Relaxed structures from a DFT study of a free-standing (111) film of 5 cation layers cut from polar orthorhombic (Pca21) ZrO2; polar axis c, with 4 × (O replaced by NH) on each face per 46 Å² cell

They can include metastable forms, forms that only their symmetry keeps from distorting, and reference structures, such as a clean host or a free molecule. Many lattices were held, and may come from another functional. Learned potentials proposed many of the starting structures, and made any amorphous part.

A film (8 H, 8 N, 32 O and 20 Zr atoms), relaxed in r2SCAN+rVV10:
68
Lattice="7.1749 0 0 3.5716 6.3778 0 0 0 30.1" pbc="T T F"
H 0.435 0.291 7.002
H 8.691 5.777 7.025
H 3.493 2.47 7.104
H 5.412 5.912 7.206
N 4.63 6.315 7.726
N 8.729 5.747 8.045
N 3.526 2.524 8.125
O 6.942 2.498 8.575
Zr 5.177 1.403 9.097
Zr 1.735 1.68 9.131
Zr 3.363 4.771 9.129
Zr 7.249 4.559 9.291
O 3.349 0.263 9.781
O 5.223 4.345 9.806
N 8.977 3.658 9.901
O 6.61 0.164 10.156
O 4.705 2.019 10.981
O 1.559 1.424 11.158
O 7.172 4.613 11.431
Zr 3.454 0.442 11.937
O 3.395 4.512 11.918
Zr 5.349 3.716 12.04
Zr 8.837 3.369 12.102
Zr 7.169 0.266 12.222
O 6.94 2.31 12.733
O 5.412 5.796 12.795
O 5.187 0.061 12.857
O 2.971 2.087 13.158
O 8.285 4.062 14.006
O 5.134 3.536 14.085
O 7.204 0.227 14.386
Zr 7.035 2.515 14.925
O 3.378 0.132 15.005
Zr 8.938 5.738 15.023
Zr 5.232 5.43 15.145
Zr 3.582 2.285 15.158
O 5.42 1.454 15.715
O 3.313 4.303 15.705
O 1.584 2.055 15.841
O 6.503 4.082 16.188
O 4.631 6.051 17.006
O 8.744 5.577 17.094
O 3.652 2.268 17.34
Zr 3.38 4.456 17.868
Zr 1.77 1.408 17.961
O 6.904 2.123 18.007
Zr 5.204 1.076 18.13
Zr 7.178 4.317 18.224
O 6.873 6.376 18.646
N 8.989 3.422 18.753
O 5.106 4.052 18.922
O 10.013 6.063 19.248
O 1.507 1.088 20.052
O 4.601 1.665 20.09
N 7.209 4.437 20.469
Zr 3.319 0.109 20.838
Zr 8.711 3.048 20.845
Zr 5.351 3.512 20.898
Zr 10.634 6.366 21.109
O 3.243 4.142 21.231
O 6.805 2.08 21.63
O 5.227 5.542 21.78
N 8.711 6.25 22.292
N 2.634 1.73 22.415
H 5.103 0.67 22.921
H 8.608 5.425 22.879
H 3.27 2.308 22.956
H 2.111 1.186 23.098

A film (8 H, 8 N, 32 O and 20 Zr atoms), relaxed in r2SCAN+rVV10:
68
Lattice="7.1749 0 0 3.5716 6.3778 0 0 0 30.1" pbc="T T F"
H 0.533 0.287 6.98
H 8.694 5.721 7.031
H 3.527 2.575 7.152
H 5.495 5.886 7.249
N 4.686 6.287 7.726
N 8.77 5.736 8.05
N 3.5 2.609 8.176
N 6.993 2.544 8.619
Zr 5.245 1.434 9.097
Zr 1.707 1.696 9.109
Zr 3.42 4.803 9.056
Zr 7.255 4.551 9.313
O 3.349 0.266 9.784
O 5.215 4.475 9.866
O 9.061 3.72 9.966
O 6.569 0.1 10.197
O 4.716 2.06 10.988
O 1.548 1.488 11.148
O 7.222 4.577 11.431
Zr 3.47 0.454 11.903
O 3.4 4.5 12.032
Zr 5.37 3.721 12.062
Zr 7.177 0.27 12.232
Zr 8.863 3.381 12.187
O 6.949 2.302 12.782
O 5.441 5.81 12.778
O 5.183 0.062 12.871
O 2.97 2.057 13.188
O 8.292 4.05 14.046
O 5.149 3.537 14.109
O 7.218 0.214 14.403
O 3.39 0.118 15.05
Zr 7.037 2.5 14.961
Zr 8.953 5.739 15.046
Zr 3.589 2.274 15.18
Zr 5.243 5.425 15.166
O 5.428 1.441 15.738
O 3.319 4.292 15.727
O 1.595 2.044 15.864
O 6.503 4.069 16.218
O 4.635 6.042 17.027
O 8.755 5.568 17.116
O 3.663 2.258 17.362
Zr 3.389 4.444 17.889
Zr 1.781 1.396 17.982
O 6.914 2.11 18.026
Zr 5.214 1.065 18.156
Zr 7.187 4.307 18.245
O 6.882 6.365 18.668
N 8.998 3.411 18.774
O 5.116 4.042 18.945
O 10.021 6.051 19.272
O 1.515 1.076 20.073
O 4.609 1.653 20.112
N 7.218 4.427 20.492
Zr 3.327 0.098 20.86
Zr 8.719 3.036 20.866
Zr 5.361 3.502 20.92
Zr 10.643 6.353 21.132
O 3.252 4.13 21.254
O 6.814 2.069 21.651
O 5.236 5.531 21.802
N 8.719 6.239 22.314
N 2.642 1.718 22.437
H 5.11 0.66 22.943
H 8.615 5.415 22.902
H 3.278 2.298 22.978
H 2.119 1.175 23.12

A film (8 H, 8 N, 32 O and 20 Zr atoms), relaxed in r2SCAN+rVV10:
68
Lattice="7.1749 0 0 3.5716 6.3778 0 0 0 30" pbc="T T F"
H 0.45 0.134 7.008
H 8.84 5.725 6.99
H 6.95 2.445 7.174
H 5.387 5.695 7.224
N 4.65 6.181 7.738
N 8.764 5.758 8.007
O 3.512 2.395 8.181
N 6.976 2.491 8.198
Zr 5.141 1.424 8.991
Zr 1.801 1.645 9.019
Zr 7.259 4.54 9.154
Zr 3.36 4.813 9.236
O 3.348 0.214 9.706
O 5.247 4.198 9.701
N 8.932 3.616 9.805
O 6.622 0.24 10.097
O 4.724 1.966 10.935
O 1.586 1.404 11.071
O 7.166 4.593 11.344
O 3.411 4.52 11.655
Zr 3.468 0.414 11.847
Zr 5.363 3.687 11.932
Zr 8.838 3.347 11.993
Zr 7.184 0.277 12.154
O 6.962 2.304 12.65
O 5.402 5.776 12.712
O 5.21 0.014 12.772
O 2.995 2.1 13.057
O 8.314 4.043 13.915
O 5.14 3.53 13.988
O 7.213 0.223 14.307
Zr 7.049 2.513 14.844
O 3.388 0.128 14.894
Zr 8.943 5.728 14.929
Zr 5.243 5.421 15.05
Zr 3.592 2.283 15.061
O 5.426 1.45 15.623
O 3.327 4.299 15.616
O 1.598 2.047 15.751
O 6.523 4.084 16.092
O 4.649 6.045 16.915
O 8.755 5.574 17.004
O 3.663 2.265 17.248
Zr 3.392 4.454 17.776
Zr 1.784 1.404 17.869
O 6.918 2.121 17.907
Zr 5.217 1.074 18.034
Zr 7.193 4.315 18.135
O 6.887 6.374 18.555
N 9.002 3.42 18.664
O 5.12 4.048 18.829
O 10.029 6.063 19.156
O 1.521 1.087 19.962
O 4.616 1.662 19.997
N 7.222 4.436 20.378
Zr 3.333 0.108 20.747
Zr 8.724 3.046 20.758
Zr 5.364 3.51 20.804
Zr 10.648 6.364 21.018
O 3.257 4.14 21.143
O 6.819 2.079 21.539
O 5.241 5.541 21.687
N 8.725 6.248 22.202
N 2.649 1.727 22.327
H 5.116 0.668 22.831
H 8.623 5.424 22.79
H 3.285 2.306 22.868
H 2.129 1.181 23.01
